Relaxed structures: Ni(001) on HfO2(110) (polar orthorhombic hafnia structure)

The metal film is strained to fit the substrate, and the learned potential PET-MAD placed it. DFT then relaxed the substrate's upper half and the film's two nearest planes, with the rest of the film rigid.

The substrate's slab alone (12 Hf and 24 O atoms), relaxed in r2SCAN+rVV10:
36
Lattice="0 5.0449 0 -7.2482 0 0 0 0 27.5013" pbc="T T F"
O -2.454 1.201 5.5
O -6.848 3.395 5.515
O -2.361 3.814 5.672
Hf -4.039 0.007 5.947
O -5.944 0.827 6.04
Hf -0.706 4.971 5.973
O -4.441 3.233 6.796
Hf -6.286 2.542 7.247
Hf -2.484 2.509 7.228
O -0.796 1.267 7.596
O -3.631 0.718 7.706
O -0.757 3.81 7.702
O -5.897 1.255 9.059
O -3.083 3.217 9.101
O -5.811 3.787 9.154
Hf -0.362 0.016 9.394
Hf -4.152 5.023 9.566
O -2.184 0.693 9.977
O -0.677 3.215 10.413
Hf -5.964 2.501 10.815
Hf -2.507 2.54 10.987
O -4.307 1.265 11.227
O -7.035 0.695 11.28
O -4.221 3.778 11.321
O -2.113 1.29 12.679
O -6.484 3.242 12.676
O -2.074 3.791 12.784
Hf -3.831 0.022 13.134
Hf -0.384 5.033 13.153
O -5.676 0.713 13.584
O -4.173 3.352 14.342
Hf -6.078 2.53 14.434
Hf -2.164 2.451 14.407
O -0.508 1.293 14.709
O -3.27 0.875 14.865
O -0.415 3.726 14.882

The strained film alone (24 Ni atoms), relaxed in r2SCAN+rVV10:
24
Lattice="0 5.0449 0 -7.2482 0 0 0 0 27.5013" pbc="T T F"
Ni -5.132 0.572 17.149
Ni -2.716 0.572 17.149
Ni -0.3 0.572 17.149
Ni -5.132 3.095 17.149
Ni -2.716 3.095 17.149
Ni -0.3 3.095 17.149
Ni -6.34 1.833 18.805
Ni -3.924 1.833 18.805
Ni -1.508 1.833 18.805
Ni -6.34 4.356 18.805
Ni -3.924 4.356 18.805
Ni -1.508 4.356 18.805
Ni -5.133 0.571 20.554
Ni -2.717 0.571 20.554
Ni -0.3 0.571 20.554
Ni -5.133 3.093 20.554
Ni -2.717 3.093 20.554
Ni -0.3 3.093 20.554
Ni -6.341 1.832 22.287
Ni -3.925 1.832 22.287
Ni -1.509 1.832 22.287
Ni -6.341 4.355 22.287
Ni -3.925 4.355 22.287
Ni -1.509 4.355 22.287
